Relaxed structures from a DFT study of the etch step (*N)3Si(NH2) + HF(g) + HF(g) → (*N)3SiF + HF(g) + NH3(g) (HF replacing NH2, with a second HF as the proton's relay) on amorphous Si3N4 with 4.3 NH2 and 4.3 NH per nm²

They can include metastable forms, forms that only their symmetry keeps from distorting, and reference structures, such as a clean host or a free molecule. Many lattices were held, and may come from another functional. Learned potentials proposed many of the starting structures, and made any amorphous part.

A slab (2 F, 30 H, 46 N and 31 Si atoms), relaxed in r2SCAN+rVV10 with the first 39 atoms held:
109
Lattice="10.7284 0 0 0.5929 10.8538 0 0 0 25" pbc="T T F"
H 2.188 4.547 6
H 5.754 2.33 6.18
H 10.494 4.261 6.169
H 3.997 7.335 6.398
H 6.981 8.052 6.418
H 3.483 2.948 6.589
H 6.258 10.457 6.727
H 5.228 4.859 6.786
Si 1.007 4.577 6.898
H 1.956 8.568 7.009
H 10.335 1.802 7.179
N 3.734 6.919 7.282
Si 5.192 1.868 7.478
N 3.711 2.662 7.536
N 8.811 6.255 7.483
H 2.967 10.382 7.474
N 5.474 0.144 7.553
H 8.732 0.884 7.606
H 11.187 8.916 7.608
N 0.959 6.191 7.706
Si 7.428 7.49 7.714
N 8.138 0.096 7.828
Si 4.791 5.75 7.882
Si 2.231 7.385 7.867
N 10.335 8.554 8.019
N 1.193 3.546 8.275
Si 10.277 6.88 8.401
N 3.258 10.443 8.433
Si 10.619 2.415 8.501
N 6.178 6.616 8.522
Si 6.697 0.455 8.707
N 6.376 2.136 8.839
Si 2.889 3.427 8.774
Si 9.291 9.658 8.783
Si 8.696 4.95 8.914
N 7.897 8.588 8.904
N 9.094 3.269 8.985
N 3.942 4.813 9.137
N 2.371 7.853 9.543
Si 2.265 0.792 9.618
N 0.546 1.148 9.568
Si 3.489 9.262 9.631
Si 7.491 3.033 9.843
N 9.802 5.966 9.792
N 7.275 4.746 9.892
N 3.09 2.257 9.989
N 4.979 8.626 9.998
Si 6.637 8.918 10.042
Si 6.425 6.208 10.223
N 7.1 10.533 10.336
N 9.643 10.539 10.304
Si 3.934 5.091 10.82
N 3.423 10.556 10.811
Si 10.522 0.271 10.895
Si 1.961 7.081 11.098
N 7.024 7.599 11.116
N 5.005 6.288 11.24
N 2.3 5.347 11.265
N 7.776 2.468 11.464
Si 10.006 5.763 11.458
Si 8.422 10.345 11.5
Si 3.674 2.444 11.606
N 4.644 3.796 11.618
Si 4.706 7.945 11.624
N 0.966 9.679 11.594
N 10.5 4.119 11.836
N 0.385 7.043 11.782
N 3.027 7.992 12.145
N 4.735 1.26 12.23
N 10.473 1.36 12.272
Si 9.391 2.759 12.297
Si 1.437 4.209 12.252
N 8.97 8.87 12.333
Si 4.373 10.704 12.27
Si 10.634 8.585 12.415
N 2.215 2.701 12.532
N 8.707 6.037 12.528
Si 6.438 1.778 12.57
H 4.916 4.083 12.559
Si 7.914 7.536 12.571
N 5.241 9.276 12.603
Si 2.14 9.376 12.834
N 7.372 0.382 12.882
Si 1.263 1.412 13.215
H 8.56 5.331 13.248
N 2.924 10.847 13.312
H 5.797 9.101 13.44
H 7.898 10.699 13.735
N 6.197 2.765 13.933
N 8.977 3.221 13.907
N 1.542 4.979 13.925
H 1.226 5.95 13.904
N 0.849 8.837 13.867
H 6.686 3.631 14.115
N 7.095 7.76 14.062
H 2.586 4.922 14.236
H 5.253 2.842 14.291
H 8.295 2.65 14.396
H 9.81 3.263 14.487
F 3.949 4.593 14.52
H 6.6 6.96 14.467
H 0.996 4.447 14.604
H 0.927 8.237 14.676
N 0.822 1.958 14.803
H 7.679 8.172 14.78
H 5.069 5.106 14.904
H 0.105 1.394 15.249
F 6.01 5.433 15.152
H 1.626 1.979 15.425

A slab (2 F, 30 H, 46 N and 31 Si atoms), relaxed in r2SCAN+rVV10 with the first 39 atoms held:
109
Lattice="10.7284 0 0 0.5929 10.8538 0 0 0 25" pbc="T T F"
H 2.188 4.547 6
H 5.754 2.33 6.18
H 10.494 4.261 6.169
H 3.997 7.335 6.398
H 6.981 8.052 6.418
H 3.483 2.948 6.589
H 6.258 10.457 6.727
H 5.228 4.859 6.786
Si 1.007 4.577 6.898
H 1.956 8.568 7.009
H 10.335 1.802 7.179
N 3.734 6.919 7.282
Si 5.192 1.868 7.478
N 3.711 2.662 7.536
N 8.811 6.255 7.483
H 2.967 10.382 7.474
N 5.474 0.144 7.553
H 8.732 0.884 7.606
H 11.187 8.916 7.608
N 0.959 6.191 7.706
Si 7.428 7.49 7.714
N 8.138 0.096 7.828
Si 4.791 5.75 7.882
Si 2.231 7.385 7.867
N 10.335 8.554 8.019
N 1.193 3.546 8.275
Si 10.277 6.88 8.401
N 3.258 10.443 8.433
Si 10.619 2.415 8.501
N 6.178 6.616 8.522
Si 6.697 0.455 8.707
N 6.376 2.136 8.839
Si 2.889 3.427 8.774
Si 9.291 9.658 8.783
Si 8.696 4.95 8.914
N 7.897 8.588 8.904
N 9.094 3.269 8.985
N 3.942 4.813 9.137
N 2.371 7.853 9.543
Si 2.26 0.792 9.618
N 0.54 1.142 9.565
Si 3.488 9.261 9.629
Si 7.493 3.031 9.842
N 9.803 5.958 9.786
N 7.274 4.744 9.892
N 3.076 2.262 9.998
N 4.98 8.626 9.994
Si 6.638 8.92 10.039
Si 6.427 6.206 10.218
N 7.101 10.533 10.342
N 9.641 10.525 10.314
Si 3.933 5.095 10.819
N 3.425 10.557 10.809
Si 10.517 0.277 10.9
Si 1.966 7.076 11.101
N 7.03 7.598 11.105
N 5.011 6.287 11.244
N 2.307 5.345 11.278
N 7.782 2.466 11.465
Si 10.023 5.765 11.452
Si 8.422 10.334 11.513
Si 3.666 2.448 11.615
N 4.651 3.791 11.595
Si 4.708 7.948 11.616
N 0.954 9.698 11.624
N 11.11 7.06 11.738
N 10.515 4.127 11.842
N 3.034 7.997 12.137
N 4.734 1.267 12.243
N 10.479 1.371 12.269
Si 9.409 2.772 12.294
Si 1.441 4.231 12.3
Si 4.371 10.704 12.27
Si 10.637 8.571 12.418
N 8.961 8.86 12.371
H 5.038 4.06 12.494
N 8.724 6.036 12.521
Si 6.442 1.773 12.56
N 2.229 2.717 12.574
Si 7.899 7.517 12.566
N 5.251 9.28 12.595
Si 2.14 9.368 12.837
N 7.378 0.385 12.896
Si 1.266 1.414 13.229
H 8.586 5.328 13.237
N 2.928 10.842 13.311
H 5.801 9.121 13.439
H 7.867 10.676 13.731
F 1.484 4.949 13.784
N 6.201 2.81 13.894
N 8.992 3.233 13.911
N 0.878 8.757 13.879
N 7.005 7.655 14.032
H 6.82 3.576 14.115
H 6.275 6.968 14.199
H 5.285 2.911 14.303
H 3.072 5.141 14.285
H 8.443 2.547 14.421
H 9.853 3.364 14.44
F 3.992 5.142 14.483
H 1.068 7.954 14.469
N 0.778 1.895 14.809
H 7.624 7.693 14.85
H 0.087 1.289 15.237
H 1.547 2.012 15.459
H 9.967 8.421 15.607
H 9.804 6.802 15.697
N 9.372 7.68 15.974
H 9.42 7.723 16.986

A slab (2 F, 30 H, 46 N and 31 Si atoms), relaxed in r2SCAN+rVV10 with the first 39 atoms held:
109
Lattice="10.7284 0 0 0.5929 10.8538 0 0 0 25" pbc="T T F"
H 2.188 4.547 6
H 5.754 2.33 6.18
H 10.494 4.261 6.169
H 3.997 7.335 6.398
H 6.981 8.052 6.418
H 3.483 2.948 6.589
H 6.258 10.457 6.727
H 5.228 4.859 6.786
Si 1.007 4.577 6.898
H 1.956 8.568 7.009
H 10.335 1.802 7.179
N 3.734 6.919 7.282
Si 5.192 1.868 7.478
N 3.711 2.662 7.536
N 8.811 6.255 7.483
H 2.967 10.382 7.474
N 5.474 0.144 7.553
H 8.732 0.884 7.606
H 11.187 8.916 7.608
N 0.959 6.191 7.706
Si 7.428 7.49 7.714
N 8.138 0.096 7.828
Si 4.791 5.75 7.882
Si 2.231 7.385 7.867
N 10.335 8.554 8.019
N 1.193 3.546 8.275
Si 10.277 6.88 8.401
N 3.258 10.443 8.433
Si 10.619 2.415 8.501
N 6.178 6.616 8.522
Si 6.697 0.455 8.707
N 6.376 2.136 8.839
Si 2.889 3.427 8.774
Si 9.291 9.658 8.783
Si 8.696 4.95 8.914
N 7.897 8.588 8.904
N 9.094 3.269 8.985
N 3.942 4.813 9.137
N 2.371 7.853 9.543
Si 2.253 0.79 9.618
N 0.533 1.132 9.557
Si 3.488 9.261 9.631
Si 7.496 3.031 9.842
N 9.808 5.957 9.788
N 7.274 4.742 9.889
N 3.05 2.27 10.013
N 4.98 8.629 10.002
Si 6.639 8.915 10.041
Si 6.424 6.203 10.213
N 7.099 10.53 10.341
N 9.638 10.516 10.319
Si 3.924 5.104 10.819
N 3.423 10.56 10.808
Si 10.518 0.265 10.895
Si 1.961 7.081 11.098
N 7.043 7.586 11.095
N 5.01 6.293 11.228
N 2.296 5.353 11.257
N 7.794 2.471 11.463
Si 10.038 5.754 11.452
Si 8.414 10.329 11.515
Si 3.676 2.447 11.611
N 4.634 3.804 11.61
Si 4.695 7.943 11.621
N 0.954 9.683 11.614
N 10.547 4.123 11.85
N 11.112 7.058 11.766
N 3.026 8.001 12.137
N 4.744 1.266 12.232
N 10.494 1.372 12.254
Si 9.427 2.779 12.287
Si 4.378 10.705 12.263
Si 1.472 4.278 12.37
Si 10.625 8.579 12.432
N 8.947 8.853 12.385
H 5.006 4.081 12.517
N 8.737 6.024 12.522
Si 6.454 1.785 12.564
Si 7.9 7.495 12.556
N 5.258 9.277 12.589
N 2.264 2.721 12.653
Si 2.138 9.369 12.84
N 7.382 0.388 12.893
Si 1.25 1.386 13.237
H 8.587 5.305 13.226
N 2.934 10.838 13.307
H 5.75 9.115 13.464
H 7.885 10.694 13.738
N 6.218 2.827 13.884
N 9.004 3.238 13.901
N 1.685 5.065 13.936
N 0.853 8.823 13.878
H 1.22 5.968 13.984
N 6.968 7.584 14.011
H 3.069 2.873 14.111
H 6.802 3.626 14.07
H 3.245 5.419 14.109
H 6.217 6.908 14.138
F 4.214 5.622 14.16
H 8.399 2.598 14.405
H 5.335 2.852 14.379
H 9.849 3.355 14.455
H 1.408 4.501 14.736
H 0.946 8.201 14.669
N 0.751 1.844 14.823
H 7.507 7.634 14.867
F 3.478 2.836 14.997
H 10.692 1.308 15.171
H 1.503 1.807 15.503

A slab (2 F, 30 H, 46 N and 31 Si atoms), relaxed in r2SCAN+rVV10 with the first 39 atoms held:
109
Lattice="10.7284 0 0 0.5929 10.8538 0 0 0 25" pbc="T T F"
H 2.188 4.547 6
H 5.754 2.33 6.18
H 10.494 4.261 6.169
H 3.997 7.335 6.398
H 6.981 8.052 6.418
H 3.483 2.948 6.589
H 6.258 10.457 6.727
H 5.228 4.859 6.786
Si 1.007 4.577 6.898
H 1.956 8.568 7.009
H 10.335 1.802 7.179
N 3.734 6.919 7.282
Si 5.192 1.868 7.478
N 3.711 2.662 7.536
N 8.811 6.255 7.483
H 2.967 10.382 7.474
N 5.474 0.144 7.553
H 8.732 0.884 7.606
H 11.187 8.916 7.608
N 0.959 6.191 7.706
Si 7.428 7.49 7.714
N 8.138 0.096 7.828
Si 4.791 5.75 7.882
Si 2.231 7.385 7.867
N 10.335 8.554 8.019
N 1.193 3.546 8.275
Si 10.277 6.88 8.401
N 3.258 10.443 8.433
Si 10.619 2.415 8.501
N 6.178 6.616 8.522
Si 6.697 0.455 8.707
N 6.376 2.136 8.839
Si 2.889 3.427 8.774
Si 9.291 9.658 8.783
Si 8.696 4.95 8.914
N 7.897 8.588 8.904
N 9.094 3.269 8.985
N 3.942 4.813 9.137
N 2.371 7.853 9.543
Si 2.254 0.791 9.619
N 0.536 1.139 9.563
Si 3.486 9.26 9.63
Si 7.49 3.031 9.847
N 9.805 5.962 9.784
N 7.274 4.743 9.89
N 3.054 2.276 10.016
N 4.98 8.631 10.001
Si 6.638 8.915 10.04
Si 6.427 6.204 10.214
N 7.103 10.528 10.34
N 9.641 10.521 10.315
Si 3.934 5.096 10.821
N 3.416 10.557 10.806
Si 10.514 0.276 10.901
Si 1.972 7.077 11.098
N 7.038 7.588 11.098
N 5.011 6.293 11.225
N 2.309 5.35 11.261
Si 10.047 5.751 11.443
N 7.76 2.472 11.476
Si 8.421 10.319 11.509
Si 3.673 2.452 11.615
Si 4.701 7.945 11.621
N 0.954 9.693 11.618
N 4.646 3.809 11.664
N 10.559 4.114 11.802
N 0.393 7.056 11.758
N 3.031 8.004 12.136
N 4.742 1.258 12.186
N 10.476 1.384 12.263
Si 9.411 2.801 12.302
Si 4.371 10.705 12.257
Si 1.463 4.273 12.355
Si 10.633 8.575 12.425
N 8.956 8.844 12.372
N 8.748 6.019 12.512
Si 7.911 7.487 12.55
Si 6.444 1.742 12.574
H 4.878 4.181 12.586
N 5.256 9.281 12.591
N 2.261 2.719 12.652
Si 2.139 9.372 12.84
N 7.382 0.358 12.895
Si 1.237 1.39 13.236
H 8.615 5.289 13.213
N 2.93 10.845 13.308
H 5.754 9.118 13.462
H 7.896 10.642 13.726
N 8.963 3.317 13.861
N 1.657 5.057 13.928
N 0.856 8.815 13.876
N 6.262 2.637 14.049
H 1.198 5.964 13.962
N 6.985 7.588 14.01
H 3.04 2.866 14.118
H 3.191 5.356 14.1
F 4.18 5.514 14.126
H 6.26 6.885 14.146
H 8.002 3.241 14.185
H 5.343 3.006 14.274
H 9.668 3.286 14.585
H 1.339 4.494 14.713
H 0.956 8.181 14.656
N 0.716 1.853 14.812
H 6.529 2.067 14.846
H 7.539 7.638 14.856
F 3.446 2.835 15.005
H 10.642 1.327 15.14
H 1.449 1.823 15.513

A slab (2 F, 30 H, 46 N and 31 Si atoms), relaxed in r2SCAN+rVV10 with the first 39 atoms held:
109
Lattice="10.7284 0 0 0.5929 10.8538 0 0 0 25" pbc="T T F"
H 2.188 4.547 6
H 5.754 2.33 6.18
H 10.494 4.261 6.169
H 3.997 7.335 6.398
H 6.981 8.052 6.418
H 3.483 2.948 6.589
H 6.258 10.457 6.727
H 5.228 4.859 6.786
Si 1.007 4.577 6.898
H 1.956 8.568 7.009
H 10.335 1.802 7.179
N 3.734 6.919 7.282
Si 5.192 1.868 7.478
N 3.711 2.662 7.536
N 8.811 6.255 7.483
H 2.967 10.382 7.474
N 5.474 0.144 7.553
H 8.732 0.884 7.606
H 11.187 8.916 7.608
N 0.959 6.191 7.706
Si 7.428 7.49 7.714
N 8.138 0.096 7.828
Si 4.791 5.75 7.882
Si 2.231 7.385 7.867
N 10.335 8.554 8.019
N 1.193 3.546 8.275
Si 10.277 6.88 8.401
N 3.258 10.443 8.433
Si 10.619 2.415 8.501
N 6.178 6.616 8.522
Si 6.697 0.455 8.707
N 6.376 2.136 8.839
Si 2.889 3.427 8.774
Si 9.291 9.658 8.783
Si 8.696 4.95 8.914
N 7.897 8.588 8.904
N 9.094 3.269 8.985
N 3.942 4.813 9.137
N 2.371 7.853 9.543
Si 2.266 0.796 9.619
N 0.545 1.147 9.57
Si 3.489 9.261 9.631
Si 7.49 3.035 9.841
N 9.803 5.966 9.785
N 7.277 4.747 9.894
N 3.083 2.269 10.004
N 4.983 8.634 9.998
Si 6.639 8.918 10.044
Si 6.425 6.21 10.218
N 7.107 10.532 10.339
N 9.649 10.527 10.31
Si 3.937 5.092 10.82
N 3.421 10.559 10.809
Si 10.525 0.27 10.9
Si 1.97 7.083 11.105
N 7.031 7.595 11.114
N 5 6.298 11.212
N 2.311 5.348 11.29
Si 10.018 5.761 11.445
N 7.769 2.476 11.468
Si 8.428 10.322 11.505
Si 3.681 2.454 11.621
N 4.651 3.809 11.643
Si 4.708 7.946 11.623
N 0.964 9.686 11.617
N 10.509 4.11 11.797
N 0.39 7.043 11.772
N 3.035 8.002 12.136
N 4.74 1.257 12.22
N 10.478 1.37 12.273
Si 9.397 2.77 12.29
Si 1.433 4.215 12.265
Si 4.375 10.701 12.262
Si 10.645 8.574 12.43
N 8.976 8.855 12.354
N 8.74 6.036 12.535
Si 6.449 1.761 12.558
N 2.232 2.715 12.572
H 4.966 4.148 12.554
Si 7.915 7.52 12.572
N 5.251 9.279 12.596
Si 2.146 9.369 12.847
N 7.372 0.364 12.877
Si 1.266 1.406 13.219
H 8.546 5.294 13.207
N 2.933 10.849 13.314
H 5.793 9.109 13.442
H 7.967 10.716 13.752
N 8.972 3.264 13.883
N 0.868 8.806 13.882
N 6.234 2.707 13.971
H 6.447 3.698 14.007
N 1.351 4.922 13.968
H 0.641 5.653 14.019
N 7.047 7.691 14.044
F 5.402 5.396 14.151
H 8.192 2.805 14.346
H 6.433 6.907 14.285
H 5.324 2.587 14.398
H 2.272 5.345 14.369
H 9.766 3.282 14.513
H 1.071 4.155 14.593
H 4.425 5.667 14.602
H 1.006 8.136 14.627
N 0.801 1.913 14.817
H 7.616 7.941 14.843
F 3.384 5.941 15.054
H 10.732 1.399 15.18
H 1.559 1.801 15.484
